Relaxed structures from a DFT study of an adlayer of BH on Ru(10-15)

They can include metastable forms and reference structures, such as a clean host or a free molecule. Learned potentials proposed many of the starting structures, and made any amorphous part.

A slab (BHRu80), relaxed in rev-vdW-DF2 with the first 40 atoms held:
82
Lattice="12.5651 0 0 -1.1695 10.7792 0 0 0 25" pbc="T T F"
Ru 6.883 0.747 6
Ru 6.591 3.442 6
Ru 6.299 6.136 6
Ru 6.006 8.831 6
Ru 0.308 0.034 6.134
Ru 0.016 2.728 6.134
Ru -0.276 5.423 6.134
Ru -0.569 8.118 6.134
Ru 4.544 1.856 6.803
Ru 4.252 4.551 6.803
Ru 3.96 7.246 6.803
Ru 3.667 9.941 6.803
Ru 10.535 1.143 6.937
Ru 10.242 3.838 6.937
Ru 9.95 6.533 6.937
Ru 9.657 9.227 6.937
Ru 2.498 0.271 7.607
Ru 2.205 2.966 7.607
Ru 1.913 5.661 7.607
Ru 1.621 8.355 7.607
Ru 8.196 2.252 7.741
Ru 7.903 4.947 7.741
Ru 7.611 7.642 7.741
Ru 7.318 10.337 7.741
Ru 0.159 1.381 8.411
Ru -0.134 4.075 8.411
Ru -0.426 6.77 8.411
Ru -0.718 9.465 8.411
Ru 6.149 0.667 8.544
Ru 5.857 3.362 8.544
Ru 5.564 6.057 8.544
Ru 5.272 8.752 8.544
Ru 10.385 2.49 9.214
Ru 10.092 5.185 9.214
Ru 9.8 7.88 9.214
Ru 9.508 10.574 9.214
Ru 3.81 1.777 9.348
Ru 3.518 4.471 9.348
Ru 3.225 7.166 9.348
Ru 2.933 9.861 9.348
Ru 8.331 0.894 9.992
Ru 8.046 3.602 10.008
Ru 7.749 6.3 9.998
Ru 7.471 8.99 10.007
Ru 1.767 0.19 10.112
Ru 1.474 2.889 10.122
Ru 1.184 5.581 10.119
Ru 0.888 8.283 10.108
Ru 6.006 2.018 10.803
Ru 5.714 4.707 10.803
Ru 5.416 7.405 10.798
Ru 5.126 10.099 10.798
Ru 11.972 1.308 10.939
Ru 11.686 3.993 10.945
Ru 11.39 6.691 10.939
Ru 11.088 9.382 10.938
Ru 3.926 0.424 11.645
Ru 3.632 3.123 11.648
Ru 3.344 5.812 11.647
Ru 3.049 8.513 11.645
Ru 9.632 2.375 11.725
Ru 9.043 7.798 11.735
Ru 8.75 10.494 11.733
Ru 9.335 5.124 11.766
Ru 1.59 1.529 12.326
Ru 1.289 4.237 12.345
Ru 1.029 6.944 12.312
Ru 0.69 9.623 12.325
Ru 7.539 0.809 12.473
Ru 7.254 3.513 12.503
Ru 6.955 6.216 12.474
Ru 6.676 8.904 12.471
Ru 11.611 5.391 13.109
Ru 11.316 8.045 13.087
Ru 11.009 10.732 13.091
Ru 5.313 1.937 13.228
Ru 11.905 2.644 13.155
B 10.117 3.801 13.241
Ru 5.023 4.638 13.231
Ru 4.731 7.331 13.231
Ru 4.439 10.022 13.231
H 10.599 3.251 14.35

A slab (BHRu80), relaxed in rev-vdW-DF2 with the first 40 atoms held:
82
Lattice="12.5651 0 0 -1.1695 10.7792 0 0 0 25" pbc="T T F"
Ru 6.883 0.747 6
Ru 6.591 3.442 6
Ru 6.299 6.136 6
Ru 6.006 8.831 6
Ru 0.308 0.034 6.134
Ru 0.016 2.728 6.134
Ru -0.276 5.423 6.134
Ru -0.569 8.118 6.134
Ru 4.544 1.856 6.803
Ru 4.252 4.551 6.803
Ru 3.96 7.246 6.803
Ru 3.667 9.941 6.803
Ru 10.535 1.143 6.937
Ru 10.242 3.838 6.937
Ru 9.95 6.533 6.937
Ru 9.657 9.227 6.937
Ru 2.498 0.271 7.607
Ru 2.205 2.966 7.607
Ru 1.913 5.661 7.607
Ru 1.621 8.355 7.607
Ru 8.196 2.252 7.741
Ru 7.903 4.947 7.741
Ru 7.611 7.642 7.741
Ru 7.318 10.337 7.741
Ru 0.159 1.381 8.411
Ru -0.134 4.075 8.411
Ru -0.426 6.77 8.411
Ru -0.718 9.465 8.411
Ru 6.149 0.667 8.544
Ru 5.857 3.362 8.544
Ru 5.564 6.057 8.544
Ru 5.272 8.752 8.544
Ru 10.385 2.49 9.214
Ru 10.092 5.185 9.214
Ru 9.8 7.88 9.214
Ru 9.508 10.574 9.214
Ru 3.81 1.777 9.348
Ru 3.518 4.471 9.348
Ru 3.225 7.166 9.348
Ru 2.933 9.861 9.348
Ru 8.336 0.898 10
Ru 8.048 3.6 10.006
Ru 7.75 6.3 10
Ru 7.472 8.99 10.008
Ru 1.767 0.188 10.111
Ru 1.475 2.886 10.121
Ru 1.183 5.581 10.121
Ru 0.888 8.278 10.111
Ru 6.01 2.022 10.806
Ru 5.718 4.705 10.806
Ru 5.415 7.407 10.798
Ru 5.124 10.098 10.797
Ru 11.97 1.304 10.944
Ru 11.686 3.995 10.928
Ru 11.388 6.683 10.943
Ru 11.087 9.383 10.945
Ru 3.631 3.124 11.649
Ru 3.045 8.508 11.647
Ru 3.922 0.428 11.652
Ru 9.636 2.385 11.739
Ru 9.339 5.128 11.739
Ru 3.341 5.811 11.652
Ru 9.042 7.795 11.738
Ru 8.749 10.494 11.738
Ru 1.602 1.518 12.321
Ru 1.27 4.228 12.335
Ru 1.015 6.94 12.321
Ru 0.695 9.619 12.327
Ru 7.54 0.809 12.475
Ru 7.276 3.517 12.514
Ru 6.955 6.22 12.474
Ru 6.677 8.906 12.469
Ru 11.835 2.658 13.095
Ru 11.544 5.333 13.095
Ru 11.315 8.032 13.086
Ru 11.02 10.75 13.086
Ru 5.319 1.939 13.231
Ru 5.026 4.637 13.232
Ru 4.73 7.33 13.232
Ru 4.437 10.025 13.231
B 9.847 3.794 13.399
H 9.493 3.751 14.565

A slab (B4H4Ru80), relaxed in rev-vdW-DF2 with the first 40 atoms held:
88
Lattice="12.5651 0 0 -1.1695 10.7792 0 0 0 25" pbc="T T F"
Ru 6.883 0.747 6
Ru 6.591 3.442 6
Ru 6.299 6.136 6
Ru 6.006 8.831 6
Ru 0.308 0.034 6.134
Ru 0.016 2.728 6.134
Ru -0.276 5.423 6.134
Ru -0.569 8.118 6.134
Ru 4.544 1.856 6.803
Ru 4.252 4.551 6.803
Ru 3.96 7.246 6.803
Ru 3.667 9.941 6.803
Ru 10.535 1.143 6.937
Ru 10.242 3.838 6.937
Ru 9.95 6.533 6.937
Ru 9.657 9.227 6.937
Ru 2.498 0.271 7.607
Ru 2.205 2.966 7.607
Ru 1.913 5.661 7.607
Ru 1.621 8.355 7.607
Ru 8.196 2.252 7.741
Ru 7.903 4.947 7.741
Ru 7.611 7.642 7.741
Ru 7.318 10.337 7.741
Ru 0.159 1.381 8.411
Ru -0.134 4.075 8.411
Ru -0.426 6.77 8.411
Ru -0.718 9.465 8.411
Ru 6.149 0.667 8.544
Ru 5.857 3.362 8.544
Ru 5.564 6.057 8.544
Ru 5.272 8.752 8.544
Ru 10.385 2.49 9.214
Ru 10.092 5.185 9.214
Ru 9.8 7.88 9.214
Ru 9.508 10.574 9.214
Ru 3.81 1.777 9.348
Ru 3.518 4.471 9.348
Ru 3.225 7.166 9.348
Ru 2.933 9.861 9.348
Ru 8.32 0.903 9.997
Ru 8.028 3.597 9.997
Ru 7.735 6.292 9.997
Ru 7.443 8.987 9.997
Ru 1.764 0.191 10.131
Ru 1.472 2.886 10.131
Ru 1.18 5.581 10.131
Ru 0.887 8.276 10.131
Ru 6.019 2.017 10.823
Ru 5.726 4.712 10.823
Ru 5.434 7.406 10.823
Ru 5.141 10.101 10.823
Ru 11.978 1.299 10.958
Ru 11.686 3.994 10.957
Ru 11.393 6.689 10.958
Ru 11.101 9.383 10.957
Ru 3.914 0.425 11.659
Ru 9.626 2.407 11.729
Ru 3.622 3.12 11.659
Ru 9.333 5.102 11.729
Ru 3.33 5.814 11.659
Ru 9.041 7.797 11.729
Ru 3.037 8.509 11.659
Ru 8.748 10.492 11.729
Ru 1.588 1.535 12.342
Ru 1.296 4.23 12.342
Ru 1.003 6.925 12.342
Ru 0.711 9.62 12.342
Ru 7.56 0.822 12.532
Ru 7.268 3.516 12.532
Ru 6.975 6.211 12.532
Ru 6.683 8.906 12.532
Ru 11.791 2.642 13.118
Ru 11.499 5.337 13.118
Ru 11.207 8.032 13.118
Ru 10.914 10.726 13.118
Ru 5.297 1.939 13.238
Ru 5.004 4.634 13.238
Ru 4.712 7.328 13.238
Ru 4.42 10.023 13.238
B 10.07 1.092 13.421
B 9.776 3.787 13.42
B 9.486 6.481 13.421
B 9.192 9.176 13.42
H 9.593 1.04 14.538
H 9.3 3.735 14.538
H 9.008 6.43 14.538
H 8.715 9.125 14.538

A slab (B4H4Ru80), relaxed in rev-vdW-DF2 with the first 40 atoms held:
88
Lattice="12.5651 0 0 -1.1695 10.7792 0 0 0 25" pbc="T T F"
Ru 6.883 0.747 6
Ru 6.591 3.442 6
Ru 6.299 6.136 6
Ru 6.006 8.831 6
Ru 0.308 0.034 6.134
Ru 0.016 2.728 6.134
Ru -0.276 5.423 6.134
Ru -0.569 8.118 6.134
Ru 4.544 1.856 6.803
Ru 4.252 4.551 6.803
Ru 3.96 7.246 6.803
Ru 3.667 9.941 6.803
Ru 10.535 1.143 6.937
Ru 10.242 3.838 6.937
Ru 9.95 6.533 6.937
Ru 9.657 9.227 6.937
Ru 2.498 0.271 7.607
Ru 2.205 2.966 7.607
Ru 1.913 5.661 7.607
Ru 1.621 8.355 7.607
Ru 8.196 2.252 7.741
Ru 7.903 4.947 7.741
Ru 7.611 7.642 7.741
Ru 7.318 10.337 7.741
Ru 0.159 1.381 8.411
Ru -0.134 4.075 8.411
Ru -0.426 6.77 8.411
Ru -0.718 9.465 8.411
Ru 6.149 0.667 8.544
Ru 5.857 3.362 8.544
Ru 5.564 6.057 8.544
Ru 5.272 8.752 8.544
Ru 10.385 2.49 9.214
Ru 10.092 5.185 9.214
Ru 9.8 7.88 9.214
Ru 9.508 10.574 9.214
Ru 3.81 1.777 9.348
Ru 3.518 4.471 9.348
Ru 3.225 7.166 9.348
Ru 2.933 9.861 9.348
Ru 8.317 0.902 9.989
Ru 8.028 3.597 9.997
Ru 7.731 6.293 9.989
Ru 7.441 8.987 9.996
Ru 1.766 0.189 10.131
Ru 1.472 2.889 10.126
Ru 1.18 5.578 10.127
Ru 0.888 8.277 10.131
Ru 6.017 2.017 10.823
Ru 5.727 4.712 10.822
Ru 5.431 7.402 10.817
Ru 5.138 10.104 10.818
Ru 11.982 1.304 10.95
Ru 11.685 3.993 10.954
Ru 11.398 6.684 10.95
Ru 11.104 9.384 10.967
Ru 3.917 0.429 11.654
Ru 9.624 2.409 11.727
Ru 3.623 3.12 11.656
Ru 9.332 5.101 11.728
Ru 3.327 5.811 11.657
Ru 3.038 8.508 11.654
Ru 9.043 7.793 11.752
Ru 8.749 10.497 11.751
Ru 1.597 1.532 12.335
Ru 1.3 4.23 12.339
Ru 1.012 6.929 12.335
Ru 0.73 9.621 12.352
Ru 7.554 0.821 12.53
Ru 7.265 3.516 12.53
Ru 6.969 6.211 12.53
Ru 6.652 8.902 12.52
Ru 11.789 2.651 13.119
Ru 11.499 5.327 13.119
Ru 11.275 7.999 13.15
Ru 5.295 1.94 13.238
Ru 5.002 4.632 13.237
Ru 4.709 7.328 13.233
B 9.472 9.207 13.246
Ru 4.417 10.023 13.234
Ru 10.973 10.772 13.151
B 10.069 1.129 13.432
B 9.78 3.787 13.426
B 9.492 6.446 13.432
H 10.128 9.282 14.377
H 9.588 1.061 14.544
H 9.282 3.733 14.533
H 9.01 6.409 14.545

A slab (B4H4Ru80), relaxed in rev-vdW-DF2 with the first 40 atoms held:
88
Lattice="12.5651 0 0 -1.1695 10.7792 0 0 0 25" pbc="T T F"
Ru 6.883 0.747 6
Ru 6.591 3.442 6
Ru 6.299 6.136 6
Ru 6.006 8.831 6
Ru 0.308 0.034 6.134
Ru 0.016 2.728 6.134
Ru -0.276 5.423 6.134
Ru -0.569 8.118 6.134
Ru 4.544 1.856 6.803
Ru 4.252 4.551 6.803
Ru 3.96 7.246 6.803
Ru 3.667 9.941 6.803
Ru 10.535 1.143 6.937
Ru 10.242 3.838 6.937
Ru 9.95 6.533 6.937
Ru 9.657 9.227 6.937
Ru 2.498 0.271 7.607
Ru 2.205 2.966 7.607
Ru 1.913 5.661 7.607
Ru 1.621 8.355 7.607
Ru 8.196 2.252 7.741
Ru 7.903 4.947 7.741
Ru 7.611 7.642 7.741
Ru 7.318 10.337 7.741
Ru 0.159 1.381 8.411
Ru -0.134 4.075 8.411
Ru -0.426 6.77 8.411
Ru -0.718 9.465 8.411
Ru 6.149 0.667 8.544
Ru 5.857 3.362 8.544
Ru 5.564 6.057 8.544
Ru 5.272 8.752 8.544
Ru 10.385 2.49 9.214
Ru 10.092 5.185 9.214
Ru 9.8 7.88 9.214
Ru 9.508 10.574 9.214
Ru 3.81 1.777 9.348
Ru 3.518 4.471 9.348
Ru 3.225 7.166 9.348
Ru 2.933 9.861 9.348
Ru 8.326 0.915 9.989
Ru 8.02 3.601 9.984
Ru 7.744 6.284 9.992
Ru 7.437 8.981 9.992
Ru 1.756 0.199 10.138
Ru 1.474 2.882 10.133
Ru 1.185 5.585 10.133
Ru 0.885 8.269 10.138
Ru 6.005 2.003 10.829
Ru 5.711 4.72 10.814
Ru 5.427 7.404 10.832
Ru 11.983 1.287 10.946
Ru 11.391 6.702 10.943
Ru 11.078 9.383 10.936
Ru 5.145 10.112 10.858
Ru 11.679 3.997 10.955
Ru 3.931 0.435 11.651
Ru 9.636 2.47 11.682
Ru 3.621 3.104 11.676
Ru 9.34 5.068 11.721
Ru 3.327 5.83 11.665
Ru 9.044 7.782 11.722
Ru 3.064 8.509 11.65
Ru 8.756 10.481 11.679
Ru 1.303 4.226 12.341
Ru 1.542 1.58 12.354
Ru 0.969 6.873 12.35
Ru 0.663 9.62 12.434
Ru 7.229 3.525 12.482
Ru 6.98 6.203 12.533
Ru 6.723 8.881 12.526
Ru 7.665 0.87 12.577
Ru 11.802 2.61 13.111
Ru 11.529 5.371 13.102
Ru 11.169 8.021 13.122
Ru 10.83 10.742 13.138
Ru 5.002 4.633 13.235
B 9.945 1.133 13.306
Ru 5.327 1.967 13.256
Ru 4.747 7.314 13.254
Ru 4.492 10.045 13.31
B 9.472 6.413 13.409
B 9.183 9.17 13.405
B 2.488 9.801 13.385
H 8.943 1.022 14.119
H 1.385 9.69 14.106
H 9.001 6.378 14.531
H 8.602 9.123 14.477

A slab (B4H4Ru80), relaxed in rev-vdW-DF2 with the first 40 atoms held:
88
Lattice="12.5651 0 0 -1.1695 10.7792 0 0 0 25" pbc="T T F"
Ru 6.883 0.747 6
Ru 6.591 3.442 6
Ru 6.299 6.136 6
Ru 6.006 8.831 6
Ru 0.308 0.034 6.134
Ru 0.016 2.728 6.134
Ru -0.276 5.423 6.134
Ru -0.569 8.118 6.134
Ru 4.544 1.856 6.803
Ru 4.252 4.551 6.803
Ru 3.96 7.246 6.803
Ru 3.667 9.941 6.803
Ru 10.535 1.143 6.937
Ru 10.242 3.838 6.937
Ru 9.95 6.533 6.937
Ru 9.657 9.227 6.937
Ru 2.498 0.271 7.607
Ru 2.205 2.966 7.607
Ru 1.913 5.661 7.607
Ru 1.621 8.355 7.607
Ru 8.196 2.252 7.741
Ru 7.903 4.947 7.741
Ru 7.611 7.642 7.741
Ru 7.318 10.337 7.741
Ru 0.159 1.381 8.411
Ru -0.134 4.075 8.411
Ru -0.426 6.77 8.411
Ru -0.718 9.465 8.411
Ru 6.149 0.667 8.544
Ru 5.857 3.362 8.544
Ru 5.564 6.057 8.544
Ru 5.272 8.752 8.544
Ru 10.385 2.49 9.214
Ru 10.092 5.185 9.214
Ru 9.8 7.88 9.214
Ru 9.508 10.574 9.214
Ru 3.81 1.777 9.348
Ru 3.518 4.471 9.348
Ru 3.225 7.166 9.348
Ru 2.933 9.861 9.348
Ru 8.328 0.913 9.994
Ru 8.031 3.599 9.987
Ru 7.746 6.283 9.994
Ru 7.446 8.986 9.996
Ru 1.757 0.2 10.135
Ru 1.476 2.882 10.131
Ru 1.184 5.586 10.131
Ru 0.885 8.268 10.135
Ru 6.004 2.008 10.818
Ru 5.713 4.717 10.812
Ru 5.433 7.407 10.83
Ru 5.142 10.104 10.845
Ru 11.98 1.288 10.942
Ru 11.391 6.7 10.944
Ru 11.075 9.381 10.936
Ru 11.678 3.995 10.956
Ru 3.931 0.433 11.646
Ru 3.062 8.504 11.649
Ru 9.625 2.447 11.719
Ru 3.624 3.107 11.67
Ru 9.344 5.067 11.723
Ru 3.33 5.828 11.664
Ru 9.046 7.784 11.728
Ru 8.748 10.501 11.726
Ru 1.546 1.579 12.35
Ru 1.324 4.234 12.332
Ru 0.97 6.875 12.349
Ru 0.677 9.615 12.425
Ru 7.606 0.864 12.524
Ru 7.238 3.512 12.482
Ru 6.979 6.204 12.531
Ru 6.728 8.886 12.528
Ru 11.828 2.625 13.099
Ru 11.536 5.363 13.101
Ru 11.177 8.021 13.121
Ru 10.881 10.73 13.12
Ru 5.325 1.964 13.248
Ru 5.007 4.631 13.235
Ru 4.75 7.31 13.252
Ru 4.497 10.035 13.301
B 10.058 1.157 13.405
B 9.488 6.412 13.407
B 9.178 9.176 13.413
B 2.491 9.817 13.385
H 1.387 9.691 14.102
H 9.571 1.101 14.521
H 9.017 6.373 14.53
H 8.661 9.117 14.514

A slab (B8H8Ru80), relaxed in rev-vdW-DF2 with the first 40 atoms held:
96
Lattice="12.5651 0 0 -1.1695 10.7792 0 0 0 25" pbc="T T F"
Ru 6.883 0.747 6
Ru 6.591 3.442 6
Ru 6.299 6.136 6
Ru 6.006 8.831 6
Ru 0.308 0.034 6.134
Ru 0.016 2.728 6.134
Ru -0.276 5.423 6.134
Ru -0.569 8.118 6.134
Ru 4.544 1.856 6.803
Ru 4.252 4.551 6.803
Ru 3.96 7.246 6.803
Ru 3.667 9.941 6.803
Ru 10.535 1.143 6.937
Ru 10.242 3.838 6.937
Ru 9.95 6.533 6.937
Ru 9.657 9.227 6.937
Ru 2.498 0.271 7.607
Ru 2.205 2.966 7.607
Ru 1.913 5.661 7.607
Ru 1.621 8.355 7.607
Ru 8.196 2.252 7.741
Ru 7.903 4.947 7.741
Ru 7.611 7.642 7.741
Ru 7.318 10.337 7.741
Ru 0.159 1.381 8.411
Ru -0.134 4.075 8.411
Ru -0.426 6.77 8.411
Ru -0.718 9.465 8.411
Ru 6.149 0.667 8.544
Ru 5.857 3.362 8.544
Ru 5.564 6.057 8.544
Ru 5.272 8.752 8.544
Ru 10.385 2.49 9.214
Ru 10.092 5.185 9.214
Ru 9.8 7.88 9.214
Ru 9.508 10.574 9.214
Ru 3.81 1.777 9.348
Ru 3.518 4.471 9.348
Ru 3.225 7.166 9.348
Ru 2.933 9.861 9.348
Ru 8.319 0.902 10.001
Ru 8.025 3.599 10.001
Ru 7.734 6.292 10.001
Ru 7.44 8.988 10.001
Ru 1.765 0.199 10.151
Ru 1.473 2.881 10.152
Ru 1.18 5.589 10.151
Ru 0.888 8.27 10.152
Ru 6.009 2.017 10.847
Ru 5.424 7.407 10.847
Ru 11.671 3.994 10.947
Ru 5.72 4.712 10.851
Ru 11.086 9.383 10.947
Ru 5.135 10.101 10.851
Ru 11.988 1.3 10.97
Ru 11.404 6.69 10.97
Ru 3.941 0.442 11.613
Ru 3.651 3.111 11.616
Ru 3.357 5.831 11.613
Ru 3.066 8.501 11.616
Ru 9.62 2.408 11.734
Ru 9.331 5.102 11.729
Ru 9.035 7.797 11.734
Ru 8.746 10.492 11.729
Ru 1.586 1.534 12.413
Ru 1.301 4.234 12.418
Ru 1.001 6.924 12.413
Ru 0.716 9.624 12.418
Ru 7.572 0.844 12.545
Ru 7.28 3.497 12.546
Ru 6.987 6.234 12.545
Ru 6.695 8.887 12.546
Ru 11.779 2.639 13.122
Ru 11.485 5.339 13.125
Ru 11.194 8.029 13.122
Ru 10.9 10.729 13.125
Ru 5.294 1.936 13.274
Ru 4.94 4.628 13.267
Ru 4.709 7.326 13.274
Ru 4.356 10.018 13.267
B 10.054 1.089 13.428
B 9.772 3.79 13.431
B 9.469 6.478 13.428
B 9.187 9.18 13.431
B 3.017 3.519 13.674
B 2.821 5.316 13.668
B 2.432 8.909 13.674
B 2.236 10.706 13.668
H 9.522 1.036 14.522
H 9.252 3.728 14.529
H 8.937 6.426 14.522
H 8.666 9.118 14.529
H 3.166 0.565 14.671
H 2.921 2.849 14.681
H 2.581 5.955 14.671
H 2.336 8.239 14.68

A slab (B8H8Ru80), relaxed in rev-vdW-DF2 with the first 40 atoms held:
96
Lattice="12.5651 0 0 -1.1695 10.7792 0 0 0 25" pbc="T T F"
Ru 6.883 0.747 6
Ru 6.591 3.442 6
Ru 6.299 6.136 6
Ru 6.006 8.831 6
Ru 0.308 0.034 6.134
Ru 0.016 2.728 6.134
Ru -0.276 5.423 6.134
Ru -0.569 8.118 6.134
Ru 4.544 1.856 6.803
Ru 4.252 4.551 6.803
Ru 3.96 7.246 6.803
Ru 3.667 9.941 6.803
Ru 10.535 1.143 6.937
Ru 10.242 3.838 6.937
Ru 9.95 6.533 6.937
Ru 9.657 9.227 6.937
Ru 2.498 0.271 7.607
Ru 2.205 2.966 7.607
Ru 1.913 5.661 7.607
Ru 1.621 8.355 7.607
Ru 8.196 2.252 7.741
Ru 7.903 4.947 7.741
Ru 7.611 7.642 7.741
Ru 7.318 10.337 7.741
Ru 0.159 1.381 8.411
Ru -0.134 4.075 8.411
Ru -0.426 6.77 8.411
Ru -0.718 9.465 8.411
Ru 6.149 0.667 8.544
Ru 5.857 3.362 8.544
Ru 5.564 6.057 8.544
Ru 5.272 8.752 8.544
Ru 10.385 2.49 9.214
Ru 10.092 5.185 9.214
Ru 9.8 7.88 9.214
Ru 9.508 10.574 9.214
Ru 3.81 1.777 9.348
Ru 3.518 4.471 9.348
Ru 3.225 7.166 9.348
Ru 2.933 9.861 9.348
Ru 8.316 0.901 9.991
Ru 8.019 3.597 9.988
Ru 7.732 6.292 9.98
Ru 7.433 8.987 9.992
Ru 1.764 0.196 10.145
Ru 0.875 8.271 10.143
Ru 1.466 2.877 10.155
Ru 1.178 5.594 10.16
Ru 5.999 2.016 10.842
Ru 5.128 10.101 10.842
Ru 11.662 3.994 10.942
Ru 5.731 4.725 10.861
Ru 5.429 7.394 10.864
Ru 11.09 9.386 10.946
Ru 11.985 1.299 10.962
Ru 11.405 6.689 10.973
Ru 3.939 0.444 11.626
Ru 3.623 3.114 11.63
Ru 3.353 5.817 11.644
Ru 3.04 8.492 11.599
Ru 9.622 2.4 11.713
Ru 9.338 5.086 11.682
Ru 9.041 7.82 11.678
Ru 8.742 10.494 11.709
Ru 1.561 1.505 12.387
Ru 1.239 4.235 12.442
Ru 0.979 6.962 12.395
Ru 0.708 9.621 12.431
Ru 7.57 0.833 12.538
Ru 7.305 3.474 12.53
Ru 6.718 8.912 12.535
Ru 7.095 6.261 12.73
Ru 11.754 2.628 13.122
Ru 11.42 5.346 13.147
Ru 11.147 8.014 13.141
Ru 10.883 10.728 13.125
Ru 5.319 1.908 13.272
Ru 5.089 4.615 13.34
B 9.411 6.479 13.308
Ru 4.749 7.382 13.322
Ru 4.368 9.999 13.259
B 10.043 1.085 13.421
B 9.771 3.772 13.419
B 3.067 4.422 13.38
B 9.186 9.193 13.415
B 2.451 8.871 13.666
B 2.26 10.685 13.676
H 1.982 4.32 14.118
H 8.357 6.377 14.111
H 9.47 1.028 14.496
H 9.143 3.716 14.465
B 5.939 6.156 14.538
H 8.553 9.102 14.457
H 3.192 0.63 14.633
H 2.371 8.113 14.625
H 6.139 6.158 15.727

A slab (B8H8Ru80), relaxed in rev-vdW-DF2 with the first 40 atoms held:
96
Lattice="12.5651 0 0 -1.1695 10.7792 0 0 0 25" pbc="T T F"
Ru 6.883 0.747 6
Ru 6.591 3.442 6
Ru 6.299 6.136 6
Ru 6.006 8.831 6
Ru 0.308 0.034 6.134
Ru 0.016 2.728 6.134
Ru -0.276 5.423 6.134
Ru -0.569 8.118 6.134
Ru 4.544 1.856 6.803
Ru 4.252 4.551 6.803
Ru 3.96 7.246 6.803
Ru 3.667 9.941 6.803
Ru 10.535 1.143 6.937
Ru 10.242 3.838 6.937
Ru 9.95 6.533 6.937
Ru 9.657 9.227 6.937
Ru 2.498 0.271 7.607
Ru 2.205 2.966 7.607
Ru 1.913 5.661 7.607
Ru 1.621 8.355 7.607
Ru 8.196 2.252 7.741
Ru 7.903 4.947 7.741
Ru 7.611 7.642 7.741
Ru 7.318 10.337 7.741
Ru 0.159 1.381 8.411
Ru -0.134 4.075 8.411
Ru -0.426 6.77 8.411
Ru -0.718 9.465 8.411
Ru 6.149 0.667 8.544
Ru 5.857 3.362 8.544
Ru 5.564 6.057 8.544
Ru 5.272 8.752 8.544
Ru 10.385 2.49 9.214
Ru 10.092 5.185 9.214
Ru 9.8 7.88 9.214
Ru 9.508 10.574 9.214
Ru 3.81 1.777 9.348
Ru 3.518 4.471 9.348
Ru 3.225 7.166 9.348
Ru 2.933 9.861 9.348
Ru 8.31 0.9 9.981
Ru 8.012 3.596 9.968
Ru 7.733 6.29 9.972
Ru 7.42 8.988 9.984
Ru 1.756 0.204 10.143
Ru 1.473 2.877 10.155
Ru 1.166 5.594 10.155
Ru 0.889 8.27 10.154
Ru 6.011 2.016 10.875
Ru 11.668 3.991 10.944
Ru 5.738 4.707 10.863
Ru 5.416 7.395 10.856
Ru 11.072 9.382 10.933
Ru 5.124 10.101 10.856
Ru 11.982 1.302 10.958
Ru 11.402 6.69 10.96
Ru 3.905 0.427 11.644
Ru 9.632 2.407 11.64
Ru 9.341 5.107 11.645
Ru 3.319 5.811 11.633
Ru 3.654 3.11 11.66
Ru 9.041 7.81 11.656
Ru 3.045 8.491 11.729
Ru 8.748 10.481 11.663
Ru 1.522 1.535 12.373
Ru 0.929 6.921 12.388
Ru 0.605 9.634 12.439
Ru 1.231 4.227 12.455
Ru 6.721 8.879 12.537
Ru 7.653 0.824 12.568
Ru 7.133 6.225 12.553
Ru 7.399 3.502 12.703
Ru 11.112 8.014 13.137
Ru 10.812 10.736 13.134
Ru 11.677 2.619 13.151
Ru 11.39 5.338 13.151
B 9.963 1.074 13.338
Ru 5.383 1.926 13.331
B 9.718 3.776 13.309
Ru 5.09 4.683 13.339
B 9.402 6.487 13.336
Ru 4.783 7.293 13.295
Ru 4.49 10.067 13.33
B 3.076 4.389 13.381
B 9.149 9.169 13.394
B 2.405 9.984 13.434
B 3.166 8.442 13.963
H 8.663 3.657 14.099
H 1.992 4.297 14.124
H 8.408 6.377 14.14
H 1.225 10.007 14.08
H 9.008 0.976 14.172
H 8.414 9.085 14.376
B 6.263 3.372 14.54
H 2.627 7.908 14.908
H 6.497 3.406 15.722
